Relaxed structures from a DFT study of the reaction C6H6N* + H* → aniline at a full inhibitor layer of aniline (bound by aniline + OH* → C6H6N* + H2O; 4.3 per nm²) on amorphous InGaZnO4 with 6.9 OH per nm²

They can include metastable forms and reference structures, such as a clean host or a free molecule. Learned potentials proposed many of the starting structures, and made any amorphous part.

A slab (C30Ga12H39In12N5O50Zn12), relaxed in r2SCAN+rVV10 with the first 49 atoms held:
160
Lattice="10.829 0 0 0.3179 10.7511 0 0 0 32.5" pbc="T T F"
H 6.159 1.301 6.038
H 9.985 6.903 6
O 6.706 1.677 6.732
H 1.831 8.44 6.737
O 10.09 6.826 6.95
O 8.868 9.608 7.05
H 6.772 5.285 7.134
O 2.513 8.651 7.381
H 3.297 10.146 7.561
Zn 3.717 7.121 7.902
Zn 6.086 3.032 8.03
O 6.423 4.947 7.963
O 2.601 5.678 8.016
In 7.698 0.346 8.124
Zn 0.766 6.134 8.088
Ga 9.493 8.29 8.071
O 3.888 10.652 8.162
O 5.386 7.717 8.442
O 4.489 2.702 9.114
O 0.259 7.92 9.051
O 1.716 3.176 9.243
Zn 1.709 9.127 9.236
Ga 4.83 9.322 9.173
O 7.258 2.042 9.269
In 2.622 1.39 9.402
H 9.552 5.044 9.396
O 10.501 5.272 9.447
O 6.345 10.305 9.376
O 8.415 7.617 9.45
In 3.377 4.463 9.578
In 6.727 6.307 9.645
O 9.246 10.389 9.787
O 0.994 0.127 9.881
O 3.435 8.629 10.243
In 5.629 1.426 10.6
O 8.09 4.944 10.619
O 4.987 5.459 10.582
Ga 10.218 0.599 10.681
O 9.913 2.411 10.734
Zn 8.079 2.971 10.749
In 10.23 7.105 10.838
In 7.68 9.351 10.783
In 0.573 3.853 10.89
O 3.678 0.929 11.12
O 2.184 5.177 11.183
Zn 4.381 7.154 11.381
O 6.287 7.765 11.385
O 6.467 2.804 11.964
Zn 2.419 8.977 11.968
O 0.56 8.513 11.876
O 6.567 0.072 11.981
O 1.542 2.372 12.205
O 10.414 5.535 12.208
Zn 5.685 4.579 12.289
Ga 8.694 4.973 12.445
O 8.76 8.311 12.442
O 9.997 0.344 12.526
Ga 2.925 1.253 12.865
O 3.298 7.34 12.906
Ga 7.115 7.541 13.079
Ga 10.251 9.335 13.083
O 8.924 3.28 13.17
O 7.182 5.715 13.199
In 2.307 5.42 13.271
O 3.053 10.164 13.266
In 10.765 2.154 13.546
In 6.536 1.289 13.595
O 4.275 4.651 13.665
O 4.436 1.719 13.92
Zn 4.129 8.642 14.101
O 6.013 8.463 14.201
O 1.594 1.302 14.641
O 1.039 4.05 14.55
Ga 4.756 3.326 14.816
O 1.308 6.61 14.777
O 10.804 9.557 14.811
Zn 1.824 10.169 14.881
O 7.426 0.029 15.027
O 6.618 2.967 14.994
Ga 8.405 3.397 14.977
O 9.131 5.03 15.34
H 1.827 7.258 15.277
O 9.663 2.116 15.454
O 8.305 7.973 15.604
Ga 6.959 9.228 15.613
Ga 0.19 5.35 15.696
O 3.057 8.911 15.747
Zn 9.091 0.376 15.951
H 3.906 5.95 16.002
In 1.616 2.617 16.227
Zn 10.236 8.49 16.349
H 3.748 9.256 16.344
N 3.82 3.282 16.497
Ga 8.506 6.368 16.487
H 6.265 1.132 16.788
O 10.317 6.678 16.892
H 4.17 2.464 17.007
C 3.65 5.688 17.027
N 5.736 9.35 17.041
O 0.605 4.201 17.184
H 2.207 0.244 17.265
C 3.666 4.353 17.428
H 6.25 6.276 17.528
H 5.559 8.445 17.465
N 10.04 10.084 17.488
N 1.685 1.033 17.631
N 7.142 5.807 17.597
H 3.19 7.697 17.582
H 10.931 10.558 17.653
C 5.851 0.895 17.763
H 0.977 4.661 17.946
C 3.257 6.675 17.928
C 5.721 10.342 18.028
H 9.236 4.328 18.341
H 6.186 2.864 18.538
H 9.379 7.796 18.717
C 5.806 1.869 18.752
C 3.347 4.039 18.754
C 9.377 9.947 18.755
C 7.36 5.271 18.859
H 2.147 9.485 18.918
C 1.43 0.847 18.98
H 8.967 1.309 19.117
H 3.354 3.003 19.07
C 8.503 4.502 19.125
C 2.899 6.357 19.233
C 9.086 8.684 19.268
C 5.207 10.065 19.301
H 0.874 2.883 19.394
C 8.753 0.322 19.516
H 4.86 9.06 19.524
C 2.964 5.03 19.646
C 1.864 10.319 19.556
H 5.549 6.062 19.702
C 1.014 1.895 19.817
C 6.431 5.46 19.892
H 2.571 7.133 19.913
C 5.288 1.584 20.01
C 4.824 0.301 20.271
C 8.696 3.944 20.38
C 8.504 8.548 20.524
H 9.575 3.337 20.556
H 2.7 4.753 20.66
C 8.199 0.184 20.779
H 5.258 2.352 20.772
H 8.287 7.555 20.903
C 1.612 10.109 20.901
C 6.633 4.894 21.141
H 4.406 0.061 21.242
C 0.786 1.678 21.169
H 1.695 9.107 21.309
C 8.226 9.674 21.287
H 7.976 1.074 21.357
C 7.768 4.132 21.4
C 0.925 0.414 21.728
H 0.485 2.512 21.794
H 5.897 5.058 21.921
H 7.781 9.571 22.269
H 7.926 3.691 22.376
H 0.727 0.249 22.779

A slab (C30Ga12H39In12N5O50Zn12), relaxed in r2SCAN+rVV10 with the first 49 atoms held:
160
Lattice="10.829 0 0 0.3179 10.7511 0 0 0 32.5" pbc="T T F"
H 6.159 1.301 6.038
H 9.985 6.903 6
O 6.706 1.677 6.732
H 1.831 8.44 6.737
O 10.09 6.826 6.95
O 8.868 9.608 7.05
H 6.772 5.285 7.134
O 2.513 8.651 7.381
H 3.297 10.146 7.561
Zn 3.717 7.121 7.902
Zn 6.086 3.032 8.03
O 6.423 4.947 7.963
O 2.601 5.678 8.016
In 7.698 0.346 8.124
Zn 0.766 6.134 8.088
Ga 9.493 8.29 8.071
O 3.888 10.652 8.162
O 5.386 7.717 8.442
O 4.489 2.702 9.114
O 0.259 7.92 9.051
O 1.716 3.176 9.243
Zn 1.709 9.127 9.236
Ga 4.83 9.322 9.173
O 7.258 2.042 9.269
In 2.622 1.39 9.402
H 9.552 5.044 9.396
O 10.501 5.272 9.447
O 6.345 10.305 9.376
O 8.415 7.617 9.45
In 3.377 4.463 9.578
In 6.727 6.307 9.645
O 9.246 10.389 9.787
O 0.994 0.127 9.881
O 3.435 8.629 10.243
In 5.629 1.426 10.6
O 8.09 4.944 10.619
O 4.987 5.459 10.582
Ga 10.218 0.599 10.681
O 9.913 2.411 10.734
Zn 8.079 2.971 10.749
In 10.23 7.105 10.838
In 7.68 9.351 10.783
In 0.573 3.853 10.89
O 3.678 0.929 11.12
O 2.184 5.177 11.183
Zn 4.381 7.154 11.381
O 6.287 7.765 11.385
O 6.467 2.804 11.964
Zn 2.419 8.977 11.968
O 0.559 8.514 11.875
O 6.566 0.071 11.981
O 1.544 2.374 12.207
O 10.414 5.536 12.208
Zn 5.686 4.579 12.289
Ga 8.694 4.972 12.444
O 8.758 8.31 12.446
O 9.997 0.345 12.527
Ga 2.927 1.253 12.866
O 3.299 7.34 12.907
Ga 7.113 7.538 13.076
Ga 10.251 9.336 13.084
O 8.928 3.285 13.176
O 7.185 5.713 13.202
In 2.307 5.419 13.271
O 3.056 10.163 13.265
In 6.543 1.288 13.595
In 10.768 2.157 13.551
O 4.275 4.649 13.662
O 4.44 1.716 13.918
Zn 4.133 8.645 14.1
O 6.016 8.451 14.21
O 1.598 1.301 14.641
O 1.036 4.048 14.554
Ga 4.759 3.323 14.811
O 1.311 6.604 14.781
O 10.807 9.551 14.812
Zn 1.826 10.168 14.879
O 7.435 0.019 15.017
O 6.62 2.967 14.991
Ga 8.408 3.399 14.983
H 1.827 7.259 15.275
O 9.13 5.027 15.368
O 9.663 2.112 15.456
O 8.306 7.976 15.647
Ga 6.96 9.226 15.617
Ga 0.194 5.348 15.707
O 3.066 8.922 15.749
Zn 9.093 0.371 15.951
H 3.918 5.951 15.987
In 1.628 2.618 16.228
H 3.759 9.277 16.339
Zn 10.242 8.491 16.359
N 3.828 3.284 16.493
Ga 8.514 6.367 16.521
H 6.263 1.148 16.732
O 10.33 6.679 16.904
H 4.18 2.467 17.003
C 3.671 5.693 17.015
N 5.732 9.376 17.04
O 0.625 4.203 17.194
H 2.199 0.237 17.256
C 3.687 4.359 17.421
H 5.547 8.479 17.477
N 10.058 10.092 17.491
N 1.691 1.032 17.63
H 6.277 6.284 17.6
H 3.216 7.703 17.562
H 10.947 10.573 17.643
C 5.876 0.926 17.72
N 7.168 5.81 17.655
C 3.288 6.684 17.916
H 1.007 4.664 17.951
C 5.744 10.381 18.016
H 9.261 4.321 18.366
H 6.242 2.904 18.453
C 5.865 1.915 18.695
H 9.402 7.808 18.734
C 3.38 4.052 18.751
C 9.41 9.96 18.766
C 7.408 5.286 18.918
H 2.162 9.486 18.917
C 1.464 0.851 18.985
H 9.014 1.323 19.125
H 3.386 3.017 19.071
C 8.551 4.511 19.167
C 2.941 6.372 19.225
C 9.121 8.699 19.286
C 5.26 10.127 19.304
H 0.924 2.889 19.405
C 8.801 0.338 19.529
C 3.008 5.048 19.643
H 4.905 9.129 19.55
C 1.9 10.323 19.56
C 1.068 1.902 19.827
H 5.624 6.102 19.795
H 2.617 7.152 19.903
C 5.381 1.651 19.972
C 6.506 5.494 19.971
C 4.912 0.377 20.262
C 8.771 3.968 20.423
H 9.649 3.354 20.583
C 8.557 8.569 20.551
H 5.38 2.431 20.723
H 2.751 4.774 20.66
C 8.263 0.205 20.799
H 8.343 7.578 20.935
C 1.671 10.116 20.909
H 4.518 0.153 21.247
C 0.863 1.688 21.183
C 6.736 4.945 21.223
H 1.754 9.114 21.317
C 8.295 9.697 21.316
H 8.051 1.097 21.378
C 7.871 4.177 21.464
C 1.006 0.424 21.741
H 0.576 2.524 21.813
H 6.023 5.126 22.02
H 7.866 9.598 22.306
H 8.051 3.748 22.442
H 0.827 0.262 22.796

A slab (C24Ga12H32In12N4O50Zn12), relaxed in r2SCAN+rVV10 with the first 49 atoms held:
146
Lattice="10.829 0 0 0.3179 10.7511 0 0 0 32.5" pbc="T T F"
H 6.159 1.301 6.038
H 9.985 6.903 6
O 6.706 1.677 6.732
H 1.831 8.44 6.737
O 10.09 6.826 6.95
O 8.868 9.608 7.05
H 6.772 5.285 7.134
O 2.513 8.651 7.381
H 3.297 10.146 7.561
Zn 3.717 7.121 7.902
Zn 6.086 3.032 8.03
O 6.423 4.947 7.963
O 2.601 5.678 8.016
In 7.698 0.346 8.124
Zn 0.766 6.134 8.088
Ga 9.493 8.29 8.071
O 3.888 10.652 8.162
O 5.386 7.717 8.442
O 4.489 2.702 9.114
O 0.259 7.92 9.051
O 1.716 3.176 9.243
Zn 1.709 9.127 9.236
Ga 4.83 9.322 9.173
O 7.258 2.042 9.269
In 2.622 1.39 9.402
H 9.552 5.044 9.396
O 10.501 5.272 9.447
O 6.345 10.305 9.376
O 8.415 7.617 9.45
In 3.377 4.463 9.578
In 6.727 6.307 9.645
O 9.246 10.389 9.787
O 0.994 0.127 9.881
O 3.435 8.629 10.243
In 5.629 1.426 10.6
O 8.09 4.944 10.619
O 4.987 5.459 10.582
Ga 10.218 0.599 10.681
O 9.913 2.411 10.734
Zn 8.079 2.971 10.749
In 10.23 7.105 10.838
In 7.68 9.351 10.783
In 0.573 3.853 10.89
O 3.678 0.929 11.12
O 2.184 5.177 11.183
Zn 4.381 7.154 11.381
O 6.287 7.765 11.385
O 6.467 2.804 11.964
Zn 2.419 8.977 11.968
O 0.566 8.47 11.946
O 6.617 0.105 11.964
O 1.554 2.383 12.165
O 10.399 5.545 12.232
Zn 5.69 4.589 12.287
Ga 8.656 5.011 12.436
O 8.757 8.324 12.397
O 9.995 0.334 12.529
Ga 2.92 1.237 12.837
O 3.257 7.301 12.893
Ga 10.224 9.324 13.094
O 8.885 3.317 13.165
In 2.337 5.373 13.228
O 7.133 5.722 13.182
Ga 7.091 7.581 13.195
O 3.017 10.173 13.263
In 10.73 2.184 13.458
In 6.538 1.288 13.584
O 4.271 4.608 13.685
O 4.431 1.676 13.917
O 5.773 8.631 14.055
Zn 3.879 8.544 14.298
O 0.938 4.002 14.482
O 1.582 1.369 14.562
Ga 4.739 3.265 14.813
O 10.741 9.577 14.869
Zn 1.925 10.315 14.943
O 7.441 0.041 15.039
O 6.593 2.935 15.032
Ga 8.379 3.368 14.973
O 1.66 6.386 15.016
O 7.991 7.843 15.036
O 9.664 2.077 15.373
Ga 6.842 9.26 15.433
O 9.064 4.987 15.451
Ga 10.961 5.25 15.641
H 2.413 6.358 15.627
Zn 9.263 0.21 15.692
O 2.664 8.821 15.81
H 4.319 5.804 16.02
Zn 0.856 8.141 15.958
In 1.561 2.607 16.173
Ga 8.589 6.63 16.25
N 3.765 3.204 16.498
O 10.418 6.845 16.509
H 6.281 1.089 16.882
H 4.123 2.385 17.002
C 3.896 5.611 17.007
N 5.885 9.263 17.033
O 0.565 4.176 17.166
H 5.333 8.433 17.193
C 3.678 4.297 17.416
H 3.606 7.683 17.462
N 1.552 1.014 17.615
H 2.452 0.556 17.737
H 9.788 1.636 17.713
N 7.43 6.424 17.683
C 5.761 0.817 17.796
C 3.556 6.669 17.849
C 0.534 0.171 17.933
C 10.002 0.585 17.879
H 9.123 4.359 17.932
H 0.952 4.592 17.945
H 6.809 7.2 17.862
C 5.633 10.241 17.967
H 7.953 0.105 18.302
C 9.285 10.472 18.277
H 2.117 9.256 18.435
C 1.088 9.59 18.365
H 6.006 2.754 18.679
C 3.221 4.058 18.717
C 7.499 5.536 18.734
C 10.877 8.756 18.747
C 9.547 9.173 18.691
C 5.607 1.753 18.814
C 8.426 4.478 18.754
H 3.054 3.037 19.041
H 8.745 8.51 18.987
C 3.067 6.428 19.127
H 0.275 7.75 19.081
C 4.945 9.935 19.156
H 4.589 8.921 19.31
C 2.933 5.115 19.568
H 9.218 2.805 19.823
C 8.486 3.606 19.833
C 6.629 5.659 19.833
H 5.901 6.465 19.838
H 2.797 7.253 19.775
C 4.959 1.422 20
C 4.455 0.135 20.151
H 2.573 4.908 20.569
H 4.857 2.158 20.788
C 7.624 3.741 20.916
C 6.693 4.776 20.899
H 4.253 10.609 21.061
H 7.672 3.052 21.749
H 6.009 4.904 21.732
